Relaxed structures from a DFT study of W on Al's site in YAl3N4 (Cm)

They can include metastable forms and reference structures, such as a clean host or a free molecule. Learned potentials proposed many of the starting structures, and made any amorphous part.

A periodic cell (Al26N36WY9, charge +1, atomic moments summing to 1.6 μB), relaxed in r2SCAN:
72
Lattice="0 -9.8123 0 9.1326 0 5.0285 -8.6343 -4.9061 5.0669" pbc="T T T"
N 0.165 -8.195 1.335
N 0.164 -1.619 1.335
N 0.159 -4.907 1.363
Al 1.835 -8.151 2.124
Al 1.85 -4.906 2.109
Al 1.834 -1.66 2.123
Al -1.309 -8.176 2.46
Al -1.329 -4.907 2.456
Al -1.309 -1.637 2.462
W 4.571 -9.811 2.654
N -1.177 -9.812 3.424
N 4.778 -8.042 3.428
N -1.203 -6.545 3.442
N 4.735 -4.908 3.425
N -1.205 -3.27 3.445
N 4.782 -1.773 3.429
N 7.119 -9.812 3.94
N -4.61 -9.811 3.984
N 1.288 -8.162 3.974
N -4.626 -6.537 3.972
N 1.296 -4.906 3.974
N -4.629 -3.273 3.971
N 1.285 -1.65 3.974
Al -5.519 -4.906 4.439
Al -5.51 -11.443 4.477
Al 0.421 -9.812 4.477
Al -5.51 -8.181 4.478
Al 6.371 -8.125 4.53
Al 0.409 -6.534 4.484
Al 6.346 -4.907 4.467
Al 0.408 -3.279 4.486
Al 6.371 -1.689 4.529
Y 3.225 -11.421 5.04
Y -2.661 -9.815 5.025
Y 9.092 -9.813 5.01
Y 3.226 -8.205 5.046
Y -2.698 -6.542 5.041
Y 3.235 -4.907 5.045
Y -2.703 -3.276 5.042
Y -8.593 -11.441 5.078
Y -8.592 -8.185 5.078
N -2.547 -11.452 6.38
N 3.355 -9.815 6.421
N -2.547 -8.179 6.379
N 3.365 -6.545 6.389
N -2.548 -4.91 6.438
N 3.364 -3.268 6.386
N -5.813 -11.443 6.533
N 0.109 -9.812 6.517
N -5.812 -8.182 6.534
N 6.037 -8.174 6.505
N 0.106 -6.537 6.527
N 6.033 -4.906 6.498
N 0.106 -3.277 6.528
N 6.039 -1.639 6.506
N -5.789 -4.906 6.556
Al -0.848 -11.446 7.145
Al 5.064 -9.813 7.139
Al -0.848 -8.18 7.145
Al 5.064 -6.536 7.125
Al -0.805 -4.908 7.149
Al 5.063 -3.274 7.124
Al -4.044 -11.371 7.451
Al 1.873 -9.813 7.505
Al -4.043 -8.256 7.453
Al 1.889 -6.552 7.497
Al 1.889 -3.262 7.497
N 2.012 -11.448 8.487
N 2.012 -8.179 8.487
N 1.982 -4.907 8.489
N -1.391 -11.44 9.023
N -1.389 -8.186 9.022

A periodic cell (Al26N36WY9, charge -1), relaxed in r2SCAN:
72
Lattice="0 -9.8123 0 9.1326 0 5.0285 -8.6343 -4.9061 5.0669" pbc="T T T"
N 0.091 -1.756 1.346
N 0.168 -8.194 1.406
N 0.125 -4.948 1.377
Al 1.833 -4.947 2.111
Al 1.759 -1.796 2.108
Al 1.825 -8.172 2.243
W 4.166 -9.689 2.368
Al -1.332 -8.182 2.492
Al -1.37 -4.927 2.487
Al -1.378 -1.686 2.458
N 4.772 -1.684 3.316
N -1.193 -9.857 3.412
N 4.905 -8.061 3.409
N 4.735 -4.888 3.431
N -1.288 -6.544 3.503
N -1.27 -3.304 3.494
N -4.645 -9.828 3.929
N -4.62 -6.583 3.912
N -4.633 -3.292 3.933
N 1.262 -4.921 3.98
N 1.252 -1.686 3.964
N 1.147 -8.143 4.059
Al -5.513 -4.948 4.331
Al -5.506 -11.467 4.45
Al -5.517 -8.195 4.446
Al 6.374 -1.608 4.407
Al 0.385 -9.833 4.494
Al 6.433 -8.171 4.469
Al 0.334 -6.528 4.539
Al 6.342 -4.903 4.465
Al 0.365 -3.293 4.511
Y 3.226 -8.205 4.875
Y 3.258 -1.59 4.928
Y -2.705 -9.806 4.977
Y 3.222 -4.903 5.036
Y -8.568 -11.491 5.088
Y -8.468 -4.954 5.139
Y -2.745 -13.107 5.172
Y -2.761 -6.459 5.172
N 3.356 -9.785 6.332
N -2.544 -8.204 6.346
N 3.372 -6.574 6.326
N -6.01 -5.083 6.297
N 3.374 -3.229 6.335
N -2.525 -11.38 6.383
N -5.801 -11.468 6.542
N 0.122 -9.815 6.521
N -5.824 -8.242 6.529
N 6.065 -8.184 6.492
N 0.113 -6.544 6.543
N 6.024 -4.91 6.48
N 0.137 -3.243 6.526
N 6.017 -1.639 6.471
N -2.445 -4.867 6.56
Al -0.831 -11.423 7.149
Al 5.054 -9.808 7.076
Al -0.852 -8.182 7.116
Al 5.072 -6.58 7.088
Al 5.066 -3.261 7.098
Al -0.763 -4.889 7.227
Al 1.893 -6.574 7.439
Al 1.9 -3.245 7.449
Al -3.994 -11.389 7.503
Al 1.901 -9.81 7.459
Al -4.014 -8.219 7.471
N 2 -4.91 8.387
N 2.022 -11.442 8.469
N 2.006 -8.182 8.472
N -1.346 -11.404 9.028
N -1.425 -8.176 8.982
N -1.289 -14.713 9.107
Y 0.488 -8.257 10.057

A periodic cell (Al26N36WY9, charge -1, atomic moments summing to 1.5 μB), relaxed in r2SCAN:
72
Lattice="0 -9.8123 0 9.1326 0 5.0285 -8.6343 -4.9061 5.0669" pbc="T T T"
N 0.102 -8.124 1.364
N 0.124 -4.918 1.376
N 0.099 -1.715 1.36
Al 1.785 -8.166 2.135
Al 1.83 -4.916 2.108
Al 1.782 -1.669 2.13
W 4.281 -9.81 2.477
Al -1.366 -8.163 2.468
Al -1.367 -4.917 2.485
Al -1.366 -1.673 2.467
N 4.847 -1.752 3.349
N -1.189 -9.824 3.401
N 4.846 -8.073 3.359
N 4.734 -4.914 3.422
N -1.272 -6.54 3.493
N -1.272 -3.295 3.495
N -4.646 -9.822 3.941
N -4.633 -6.554 3.946
N -4.634 -3.28 3.947
N 1.221 -8.153 3.987
N 1.267 -4.914 3.976
N 1.221 -1.674 3.982
N 7.329 -0.007 4.042
Al -5.538 -4.916 4.395
Al -5.513 -11.461 4.46
Al 0.395 -9.821 4.477
Al -5.512 -8.183 4.458
Al 6.403 -8.188 4.459
Al 0.364 -6.54 4.509
Al 6.34 -4.914 4.459
Al 0.364 -3.289 4.509
Al 6.402 -1.64 4.454
Y 3.245 -8.237 4.92
Y 3.247 -1.591 4.907
Y -2.695 -9.823 4.968
Y 3.225 -4.909 5.036
Y -8.607 -11.435 5.053
Y -8.475 -4.919 5.146
Y -2.74 -6.489 5.152
Y -2.74 -3.343 5.156
N -2.532 -8.227 6.349
N 3.374 -6.582 6.333
N -6.09 -4.921 6.344
N 3.377 -3.236 6.334
N -2.533 -11.416 6.353
N 3.344 -9.824 6.354
N -5.818 -11.452 6.538
N 0.12 -9.821 6.512
N -5.818 -8.193 6.537
N 6.026 -8.184 6.489
N 0.135 -6.571 6.526
N 6.023 -4.915 6.483
N 0.135 -3.257 6.525
N 6.027 -1.645 6.489
N -2.418 -4.917 6.56
Al -0.841 -11.443 7.127
Al 5.042 -9.823 7.085
Al -0.841 -8.198 7.125
Al 5.059 -6.565 7.108
Al 5.061 -3.263 7.107
Al -0.737 -4.915 7.223
Al 1.901 -6.578 7.449
Al 1.903 -3.251 7.448
Al -4.012 -11.393 7.467
Al 1.891 -9.824 7.47
Al -4.01 -8.249 7.465
N 1.987 -4.914 8.388
N 2.018 -11.454 8.474
N 2.019 -8.19 8.471
N -1.391 -11.436 9.001
N -1.393 -8.204 8.998
Y 0.524 -8.215 10.078

A periodic cell (Al26N36WY9, charge -3), relaxed in r2SCAN:
72
Lattice="0 -9.8123 0 9.1326 0 5.0285 -8.6343 -4.9061 5.0669" pbc="T T T"
N 0.128 -8.13 1.4
N 0.105 -4.911 1.403
N 0.125 -1.697 1.396
Al 1.849 -8.121 2.15
Al 1.835 -4.908 2.104
Al 1.849 -1.693 2.142
Al -1.337 -8.155 2.515
Al -1.39 -4.912 2.506
Al -1.339 -1.67 2.513
N 4.77 -4.91 3.396
N -1.206 -9.82 3.452
N 4.911 -8.054 3.51
N -1.294 -6.52 3.528
N -1.292 -3.305 3.528
N 4.91 -1.761 3.498
N -4.63 -9.815 3.924
N -4.64 -6.581 3.857
N -4.644 -3.243 3.86
N 1.168 -8.132 4.01
N 1.275 -4.907 3.987
N 1.171 -1.68 4.002
Al -5.495 -4.91 4.297
Al -5.505 -11.446 4.438
Al -5.504 -8.185 4.436
Al 6.374 -4.909 4.443
Al 0.381 -9.813 4.497
Al 6.44 -8.192 4.491
Al 0.34 -6.524 4.537
Al 0.341 -3.291 4.536
Al 6.438 -1.625 4.487
Y 3.247 -8.248 4.842
Y 3.245 -1.573 4.833
Y -2.712 -9.814 5.027
Y 3.262 -4.906 5.003
Y -8.556 -11.438 5.082
Y -8.558 -8.201 5.078
Y -2.819 -13.163 5.191
Y -2.82 -6.461 5.194
Y -8.415 -4.912 5.151
N -6.195 -4.915 6.132
N 3.393 -9.819 6.32
N 3.376 -6.602 6.278
N 3.379 -3.207 6.279
N -2.514 -11.425 6.384
N -2.512 -8.203 6.383
N -5.826 -11.391 6.503
N 0.135 -9.814 6.521
N -5.823 -8.235 6.507
N 6.087 -8.19 6.528
N 0.137 -6.552 6.544
N 6.019 -4.909 6.465
N 0.139 -3.26 6.543
N 6.085 -1.629 6.527
N -2.442 -4.903 6.567
Al -0.821 -11.446 7.146
Al 5.083 -9.816 7.08
Al -0.82 -8.18 7.145
Al 5.07 -6.593 7.06
Al 5.071 -3.225 7.06
W -4.635 -4.902 7.225
Al -0.78 -4.905 7.247
Al 1.924 -9.819 7.436
Al 1.915 -6.576 7.416
Al 1.918 -3.243 7.416
Al -3.98 -11.472 7.525
Al -3.979 -8.166 7.522
N 2.013 -4.91 8.332
N 2.028 -11.443 8.449
N 2.029 -8.192 8.447
N -1.319 -11.417 9.022
N -1.323 -8.209 9.021
N -1.248 -4.908 9.131

A periodic cell (Al26N36WY9, charge -3, atomic moments summing to 1.4 μB), relaxed in r2SCAN:
72
Lattice="0 -9.8123 0 9.1326 0 5.0285 -8.6343 -4.9061 5.0669" pbc="T T T"
N 0.124 -8.152 1.406
N 0.126 -4.923 1.39
N 0.108 -1.697 1.389
Al 1.845 -4.922 2.113
Al 1.818 -1.651 2.146
Al 1.827 -8.214 2.197
Al -1.345 -8.164 2.512
Al -1.38 -4.913 2.494
Al -1.355 -1.665 2.5
N 4.764 -4.901 3.418
N -1.225 -9.827 3.457
N 4.896 -8.091 3.474
N -1.297 -6.517 3.508
N -1.283 -3.305 3.504
N 4.898 -1.718 3.461
N -4.644 -9.816 3.927
N -4.632 -6.59 3.852
N -4.637 -3.243 3.861
N 1.12 -8.134 4.044
N 1.27 -4.912 3.989
N 1.166 -1.68 4.005
Al -5.477 -4.922 4.328
Al -5.501 -11.458 4.442
Al -5.503 -8.175 4.435
Al 0.362 -9.819 4.512
Al 6.433 -8.201 4.479
Al 0.324 -6.521 4.54
Al 6.372 -4.905 4.458
Al 0.344 -3.292 4.526
Al 6.437 -1.609 4.469
Y 3.207 -8.235 4.839
Y 3.237 -1.562 4.838
Y -2.729 -9.817 5.025
Y 3.248 -4.896 5.018
Y -8.565 -11.459 5.088
Y -8.568 -8.207 5.076
Y -8.382 -4.918 5.134
Y -2.788 -13.15 5.178
Y -2.799 -6.471 5.19
N -6.183 -4.94 6.118
N 3.375 -9.805 6.318
N 3.385 -6.598 6.274
N 3.385 -3.194 6.277
N -2.518 -11.421 6.389
N -2.517 -8.209 6.384
N -5.806 -11.438 6.531
N 0.126 -9.817 6.536
N -5.818 -8.213 6.532
N 6.077 -8.191 6.509
N 0.145 -6.557 6.548
N -2.381 -4.896 6.536
N 6.022 -4.906 6.466
N 0.151 -3.246 6.535
N 6.067 -1.624 6.507
Al 5.069 -9.81 7.076
Al -0.824 -8.178 7.146
Al 5.073 -6.593 7.062
Al 5.07 -3.222 7.066
Al -0.824 -11.447 7.151
W -4.545 -4.874 7.249
Al -0.74 -4.902 7.243
Al 1.916 -9.814 7.448
Al 1.926 -6.569 7.417
Al 1.927 -3.236 7.418
Al -3.978 -11.449 7.528
Al -3.984 -8.166 7.516
N 2.033 -4.9 8.311
N 2.025 -11.439 8.463
N 2.023 -8.183 8.455
N -1.337 -11.421 9.028
N -1.34 -8.201 9.023
N -1.236 -4.902 9.124

A periodic cell (Al26N36WY9, charge -3, atomic moments summing to 2.9 μB), relaxed in r2SCAN:
72
Lattice="0 -9.8123 0 9.1326 0 5.0285 -8.6343 -4.9061 5.0669" pbc="T T T"
N 0.075 -8.1 1.378
N 0.112 -4.912 1.379
N 0.074 -1.727 1.377
Al 1.807 -8.168 2.094
Al 1.829 -4.909 2.095
Al 1.806 -1.651 2.091
Al -1.371 -8.148 2.493
Al -1.377 -4.911 2.486
Al -1.371 -1.674 2.493
N -1.212 -9.818 3.433
N 4.753 -4.911 3.379
N 4.876 -8.047 3.512
N -1.277 -6.518 3.506
N -1.276 -3.304 3.506
N 4.874 -1.772 3.51
N -4.632 -9.814 3.943
N -4.654 -6.597 3.868
N -4.657 -3.221 3.868
N 1.211 -8.149 3.966
N 1.277 -4.908 3.971
N 1.211 -1.666 3.963
N 7.388 -9.815 4.079
Al -5.508 -11.447 4.441
Al -5.507 -8.182 4.441
Al 6.358 -4.909 4.425
Al 0.387 -9.815 4.463
Al 6.435 -8.191 4.489
Al 0.358 -6.533 4.511
Al -5.441 -4.908 4.48
Al 0.359 -3.285 4.51
Al 6.434 -1.626 4.489
Y 3.239 -8.225 4.899
Y 3.237 -1.592 4.895
Y -2.705 -9.814 5.024
Y 3.255 -4.907 4.993
Y -8.575 -11.43 5.058
Y -8.577 -8.208 5.056
Y -2.807 -6.441 5.17
Y -8.396 -4.912 5.173
Y -2.806 -3.373 5.167
N 3.38 -9.816 6.34
N 3.379 -6.58 6.289
N -6.265 -4.912 6.266
N 3.379 -3.234 6.288
N -2.525 -11.442 6.366
N -2.524 -8.187 6.367
N -5.846 -11.422 6.51
N 0.125 -9.815 6.495
N -5.844 -8.207 6.512
N 6.051 -8.185 6.518
N 0.172 -6.564 6.533
N 6.019 -4.909 6.466
N 0.172 -3.252 6.53
N 6.051 -1.633 6.519
N -2.354 -4.906 6.601
Al -0.828 -11.458 7.126
Al 5.07 -9.816 7.098
Al -0.828 -8.17 7.126
Al 5.058 -6.577 7.083
Al 5.058 -3.24 7.082
W -4.364 -4.904 7.287
Al -0.699 -4.908 7.26
Al 1.906 -9.816 7.444
Al 1.943 -3.259 7.449
Al -4.007 -11.472 7.49
Al -4.006 -8.162 7.491
Al 1.943 -6.559 7.45
N 2.025 -11.436 8.447
N 2.026 -8.195 8.448
N 2.037 -4.908 8.379
N -1.343 -11.421 9.002
N -1.346 -8.207 9.002

A periodic cell (Al26N36WY9, charge -2, atomic moments summing to 0.8 μB), relaxed in r2SCAN:
72
Lattice="0 -9.8123 0 9.1326 0 5.0285 -8.6343 -4.9061 5.0669" pbc="T T T"
N 0.141 -8.15 1.395
N 0.127 -4.916 1.39
N 0.123 -1.691 1.386
Al 1.845 -4.91 2.112
W 4.037 -9.791 2.249
Al 1.824 -8.124 2.187
Al 1.811 -1.702 2.161
Al -1.338 -8.166 2.499
Al -1.376 -4.914 2.493
Al -1.348 -1.666 2.495
N -1.202 -9.824 3.444
N 4.893 -8.097 3.448
N 4.763 -4.906 3.419
N 4.884 -1.711 3.43
N -1.283 -6.527 3.508
N -1.281 -3.302 3.508
N -4.642 -9.814 3.928
N -4.62 -6.57 3.874
N -4.626 -3.254 3.88
N 1.168 -8.131 4.029
N 1.271 -4.907 3.987
N 1.185 -1.682 4.01
Al -5.493 -4.913 4.275
Al -5.504 -11.454 4.445
Al -5.503 -8.175 4.441
Al 0.382 -9.814 4.506
Al 6.43 -8.193 4.466
Al 0.342 -6.522 4.535
Al 6.369 -4.907 4.457
Al 0.346 -3.292 4.53
Al 6.423 -1.619 4.456
Y 3.243 -8.234 4.863
Y 3.248 -1.581 4.862
Y -2.715 -9.813 5.012
Y 3.247 -4.904 5.019
Y -8.571 -11.449 5.08
Y -8.578 -8.202 5.07
Y -8.423 -4.917 5.133
Y -2.782 -13.139 5.178
Y -2.781 -6.477 5.177
N -6.102 -4.946 6.151
N 3.379 -9.814 6.323
N 3.379 -6.596 6.295
N 3.382 -3.212 6.298
N -2.518 -11.41 6.386
N -2.518 -8.211 6.379
N -5.807 -11.421 6.533
N 0.135 -9.814 6.529
N -5.808 -8.207 6.536
N 6.077 -8.19 6.506
N 0.127 -6.549 6.541
N 6.027 -4.908 6.467
N 0.13 -3.259 6.537
N 6.068 -1.627 6.503
N -2.462 -4.901 6.551
Al -0.824 -11.438 7.145
Al 5.074 -9.814 7.077
Al -0.825 -8.185 7.14
Al 5.079 -6.586 7.064
Al 5.078 -3.232 7.067
Al -0.786 -4.904 7.233
Al 1.905 -6.576 7.417
Al 1.907 -3.241 7.419
Al -3.976 -11.444 7.526
Al 1.919 -9.817 7.451
Al -3.975 -8.186 7.521
N 2.014 -4.909 8.337
N 2.026 -11.448 8.461
N 2.025 -8.183 8.459
N -1.341 -11.42 9.019
N -1.349 -8.201 9.013
N -1.257 -4.906 9.114

A periodic cell (Al26N36WY9, charge -2, atomic moments summing to 2.3 μB), relaxed in r2SCAN:
72
Lattice="0 -9.8123 0 9.1326 0 5.0285 -8.6343 -4.9061 5.0669" pbc="T T T"
N 0.1 -8.115 1.372
N 0.128 -4.908 1.369
N 0.074 -1.729 1.367
Al 1.801 -8.142 2.113
Al 1.837 -4.9 2.103
Al 1.765 -1.678 2.127
Al -1.361 -8.155 2.481
Al -1.362 -4.91 2.484
Al -1.375 -1.671 2.485
N -1.204 -9.817 3.424
N 4.902 -8.087 3.448
N 4.747 -4.925 3.412
N 4.841 -1.716 3.432
N -1.267 -6.526 3.503
N -1.279 -3.301 3.503
N -4.632 -9.812 3.943
N -4.633 -6.581 3.893
N -4.648 -3.235 3.884
N 1.234 -8.148 3.975
N 1.272 -4.905 3.973
N 1.206 -1.668 3.982
N 7.39 -0.011 4.068
Al -5.504 -11.447 4.443
Al -5.502 -8.178 4.448
Al -5.463 -4.903 4.434
Al 6.355 -4.916 4.448
Al 0.388 -9.809 4.472
Al 6.45 -8.198 4.476
Al 0.371 -6.536 4.512
Al 0.353 -3.288 4.515
Al 6.415 -1.618 4.465
Y 3.274 -8.233 4.887
Y 3.229 -1.604 4.91
Y -2.701 -9.8 5.009
Y 3.234 -4.923 5.016
Y -8.583 -11.437 5.058
Y -2.792 -13.161 5.173
Y -2.766 -6.433 5.164
Y -8.417 -4.921 5.159
N 3.373 -9.818 6.334
N 3.384 -6.599 6.3
N -6.221 -4.943 6.29
N 3.381 -3.244 6.3
N -2.523 -11.419 6.36
N -2.535 -8.177 6.362
N -5.831 -11.424 6.525
N 0.124 -9.806 6.502
N -5.813 -8.181 6.539
N 6.052 -8.187 6.507
N 0.162 -6.56 6.529
N 6.027 -4.912 6.475
N 0.164 -3.25 6.531
N 6.038 -1.635 6.5
N -2.374 -4.892 6.6
Al -0.829 -11.447 7.127
Al 5.064 -9.817 7.093
Al -0.837 -8.169 7.122
Al 5.067 -6.578 7.09
Al 5.063 -3.247 7.086
W -4.402 -4.888 7.3
Al -0.708 -4.903 7.253
Al 1.934 -6.567 7.45
Al -3.999 -11.458 7.482
Al 1.906 -9.811 7.45
Al -3.994 -8.208 7.504
Al 1.934 -3.255 7.453
N 2.036 -4.912 8.381
N 2.025 -11.436 8.455
N 2.024 -8.191 8.465
N -1.35 -11.422 9.004
N -1.385 -8.199 8.994
Y 0.518 -8.204 10.072

A periodic cell (Al26N36WY9, atomic moments summing to 0.8 μB), relaxed in r2SCAN:
72
Lattice="0 -9.8123 0 9.1326 0 5.0285 -8.6343 -4.9061 5.0669" pbc="T T T"
Y 0.105 -0.022 0.069
N 0.1 -1.722 1.347
N 0.118 -8.139 1.356
N 0.122 -4.926 1.364
Al 1.77 -8.1 2.141
Al 1.823 -4.924 2.101
Al 1.753 -1.768 2.125
W 4.294 -9.802 2.43
Al -1.36 -8.166 2.461
Al -1.36 -4.921 2.482
Al -1.37 -1.674 2.459
N 4.84 -8.062 3.342
N 4.771 -1.744 3.321
N -1.169 -9.829 3.388
N 4.719 -4.908 3.427
N -1.264 -6.55 3.497
N -1.262 -3.292 3.492
N -4.638 -9.825 3.944
N -4.627 -6.562 3.949
N 1.266 -8.154 3.987
N 1.266 -4.918 3.969
N -4.631 -3.287 3.957
N 1.273 -1.68 3.976
N 7.303 -0.008 4.037
Al 6.405 -8.172 4.447
Al -5.517 -4.925 4.381
Al 6.382 -1.641 4.44
Al -5.512 -11.46 4.457
Al 0.414 -9.822 4.466
Al -5.515 -8.192 4.454
Al 0.374 -6.544 4.513
Al 6.331 -4.911 4.458
Al 0.375 -3.293 4.508
Y 3.283 -8.222 4.943
Y -2.678 -9.802 4.956
Y 3.211 -4.917 5.039
Y 3.261 -1.617 4.973
Y -2.732 -13.133 5.162
Y -2.738 -6.468 5.164
N -2.534 -11.394 6.341
N -2.542 -8.209 6.34
N 3.372 -6.579 6.345
N 3.352 -9.817 6.358
N 3.376 -3.257 6.355
N -5.82 -11.452 6.531
N 0.122 -9.814 6.498
N -5.827 -8.214 6.522
N 6.026 -8.183 6.478
N 0.131 -6.556 6.528
N -6.022 -4.949 6.466
N 6.025 -4.917 6.489
N 0.138 -3.259 6.525
N 6.014 -1.65 6.473
N -2.442 -4.886 6.607
Al -0.842 -11.433 7.118
Al 5.05 -9.821 7.095
Al -0.85 -8.189 7.113
Al 5.066 -6.565 7.111
Al 5.068 -3.276 7.114
Al -0.739 -4.904 7.227
Al -4.024 -8.261 7.443
Al -4.01 -11.377 7.454
Al 1.888 -9.819 7.467
Al 1.899 -6.578 7.461
Al 1.901 -3.253 7.467
N 1.991 -4.917 8.428
N 2.017 -11.449 8.471
N 2.01 -8.192 8.473
N -1.392 -11.424 8.991
N -1.419 -8.192 8.983
Y 0.519 -11.443 10.074
Y 0.498 -8.226 10.064

A periodic cell (Al26N36WY9, atomic moments summing to 2.4 μB), relaxed in r2SCAN:
72
Lattice="0 -9.8123 0 9.1326 0 5.0285 -8.6343 -4.9061 5.0669" pbc="T T T"
N 0.13 -8.161 1.342
N 0.128 -1.673 1.342
N 0.149 -4.917 1.362
Al 1.813 -8.167 2.111
Al 1.848 -4.916 2.103
Al 1.813 -1.664 2.109
Al -1.338 -8.176 2.457
Al -1.348 -4.916 2.455
Al -1.338 -1.656 2.458
W 4.338 -9.821 2.582
N -1.201 -9.822 3.416
N 4.826 -8.068 3.441
N 4.735 -4.916 3.429
N 4.826 -1.761 3.441
N -1.236 -6.543 3.452
N -1.236 -3.291 3.453
N -4.622 -6.55 3.945
N -4.625 -3.281 3.946
N -4.638 -9.82 3.953
N 1.242 -8.165 3.966
N 1.285 -4.915 3.969
N 1.24 -1.664 3.963
Al -5.532 -4.916 4.373
Al -5.515 -11.461 4.459
Al 0.395 -9.821 4.468
Al -5.514 -8.181 4.459
Al 6.406 -8.167 4.498
Al 0.383 -6.54 4.481
Al 6.346 -4.915 4.461
Al 0.382 -3.29 4.482
Al 6.407 -1.662 4.499
Y -2.698 -9.821 5.004
Y 3.216 -8.21 4.978
Y 3.23 -4.917 5.039
Y 3.214 -1.621 4.975
Y -8.6 -11.444 5.059
Y -8.6 -8.204 5.058
Y -2.71 -6.531 5.08
Y -8.547 -4.917 5.087
Y -2.713 -3.296 5.079
N -2.548 -11.436 6.37
N 3.356 -9.824 6.366
N -2.549 -8.205 6.371
N 3.363 -6.572 6.356
N -5.967 -4.917 6.361
N 3.362 -3.259 6.355
N -5.808 -11.458 6.534
N 0.113 -9.82 6.507
N -5.807 -8.186 6.535
N 6.037 -8.186 6.496
N 0.089 -6.55 6.51
N -2.577 -4.913 6.48
N 6.025 -4.915 6.482
N 0.091 -3.279 6.511
N 6.037 -1.646 6.497
Al -0.851 -11.446 7.133
Al 5.055 -9.822 7.104
Al -0.852 -8.195 7.133
Al 5.063 -6.561 7.103
Al 5.062 -3.269 7.103
Al -0.838 -4.914 7.175
Al -4.022 -11.399 7.478
Al 1.888 -9.821 7.475
Al -4.022 -8.244 7.48
Al 1.875 -6.565 7.453
Al 1.875 -3.264 7.455
N 1.986 -4.915 8.405
N 2.011 -11.458 8.467
N 2.011 -8.184 8.465
N -1.386 -11.437 9.009
N -1.386 -8.204 9.01
N -1.373 -4.914 9.056

A periodic cell (Al26N36WY9, charge +2, atomic moments summing to 0.8 μB), relaxed in r2SCAN:
72
Lattice="0 -9.8123 0 9.1326 0 5.0285 -8.6343 -4.9061 5.0669" pbc="T T T"
Y -0.001 -9.813 0.019
N 0.17 -8.173 1.348
N 0.17 -1.641 1.348
N 0.15 -4.907 1.354
Al 1.819 -8.096 2.145
Al 1.84 -4.906 2.103
Al 1.819 -1.716 2.144
W 4.559 -9.811 2.532
Al -1.314 -8.175 2.459
Al -1.328 -4.907 2.456
Al -1.313 -1.638 2.459
N -1.167 -9.812 3.418
N 4.746 -8.086 3.397
N 4.719 -4.907 3.433
N 4.75 -1.725 3.397
N -1.209 -6.547 3.454
N -1.209 -3.268 3.455
N -4.609 -9.812 3.975
N 7.176 -9.812 3.965
N 1.313 -8.159 3.994
N -4.618 -6.54 3.973
N 1.286 -4.906 3.969
N -4.62 -3.275 3.974
N 1.312 -1.652 3.992
Al -5.507 -4.908 4.352
Al -5.514 -11.438 4.475
Al 0.427 -9.813 4.483
Al -5.514 -8.188 4.476
Al 6.381 -8.144 4.516
Al 0.409 -6.535 4.493
Al 6.334 -4.907 4.465
Al 0.41 -3.278 4.492
Al 6.38 -1.668 4.516
Y -2.66 -9.812 5.018
Y -2.693 -6.535 5.047
Y 3.214 -4.909 5.047
Y -2.695 -3.276 5.046
Y -8.61 -11.438 5.063
Y -8.609 -8.187 5.063
Y 3.247 -8.172 5.076
Y 3.245 -1.647 5.073
N -2.56 -11.454 6.373
N 3.359 -9.816 6.397
N -2.56 -8.171 6.372
N 3.367 -6.541 6.403
N 3.366 -3.276 6.402
N -5.814 -11.437 6.532
N 0.104 -9.812 6.514
N -5.813 -8.188 6.532
N 6.031 -8.175 6.492
N 0.103 -6.539 6.527
N -2.522 -4.906 6.508
N 6.037 -4.906 6.501
N 0.103 -3.274 6.526
N 6.032 -1.64 6.495
N -5.784 -4.907 6.632
Al -0.856 -11.44 7.14
Al 5.066 -9.814 7.136
Al -0.856 -8.185 7.141
Al 5.081 -6.537 7.123
Al 5.08 -3.277 7.123
Al -0.753 -4.907 7.19
Al -4.054 -11.366 7.451
Al 1.873 -9.814 7.494
Al -4.052 -8.258 7.452
Al 1.876 -6.562 7.497
Al 1.876 -3.253 7.498
N 2.012 -11.445 8.482
N 2.012 -8.184 8.482
N 1.975 -4.908 8.478
N -1.415 -11.446 9.011
N -1.415 -8.179 9.011

A periodic cell (Al26N36WY9, charge +3), relaxed in r2SCAN:
72
Lattice="0 -9.8123 0 9.1326 0 5.0285 -8.6343 -4.9061 5.0669" pbc="T T T"
Y 0.064 -9.82 0.116
N 0.159 -8.146 1.374
N 0.146 -4.909 1.358
N 0.159 -1.673 1.374
Al 1.868 -8.147 2.092
Al 1.87 -4.908 2.06
Al 1.868 -1.667 2.09
Al -1.35 -8.181 2.448
Al -1.36 -4.908 2.428
Al -1.349 -1.636 2.448
Al 4.508 -9.811 2.491
N -1.213 -9.815 3.416
N 4.74 -8.193 3.409
N -1.26 -6.546 3.442
N 4.72 -4.907 3.415
N -1.258 -3.273 3.442
N 4.74 -1.618 3.406
N 1.273 -4.909 3.933
N -4.623 -9.813 3.954
N 1.289 -8.173 3.957
N -4.658 -6.535 3.955
N -4.658 -3.28 3.956
N 1.29 -1.641 3.956
Al 0.403 -6.546 4.326
Al 0.406 -3.271 4.323
Al -5.515 -11.428 4.488
Al 0.395 -9.814 4.451
Al -5.517 -8.198 4.491
Al 6.294 -8.096 4.5
Al -5.531 -4.908 4.481
Al 6.309 -4.906 4.473
Al 6.292 -1.72 4.502
Y -2.7 -9.81 5.029
Y 3.219 -8.177 5.04
Y -2.74 -6.534 5.038
Y 3.205 -4.91 5.02
Y -2.739 -3.274 5.037
Y 3.221 -1.641 5.039
Y -8.623 -11.434 5.067
Y -8.623 -8.193 5.066
N -2.557 -11.469 6.368
N 3.351 -9.815 6.371
N -2.56 -8.151 6.369
N 3.371 -6.536 6.372
N 3.372 -3.282 6.371
N -5.801 -11.449 6.52
N 0.096 -9.813 6.515
N -5.801 -8.18 6.522
N 6.032 -8.179 6.472
N -5.803 -4.907 6.509
N -2.439 -4.903 6.514
N 6.028 -4.908 6.491
N 0.091 -3.287 6.545
N 6.031 -1.636 6.474
N 0.075 -6.519 6.552
Al 5.052 -9.813 7.113
Al 5.074 -6.534 7.11
Al 5.073 -3.283 7.111
Al -0.897 -11.373 7.168
Al -0.898 -8.251 7.166
W -0.744 -4.894 7.205
Al -4.043 -11.437 7.492
Al 1.885 -9.813 7.491
Al -4.045 -8.188 7.493
Al 2.013 -6.566 7.574
Al 2.01 -3.249 7.571
N 2.006 -11.437 8.488
N 2.006 -8.191 8.488
N 1.936 -4.907 8.485
N -1.429 -11.436 9.012
N -1.429 -8.188 9.01
N -1.373 -4.911 9.006
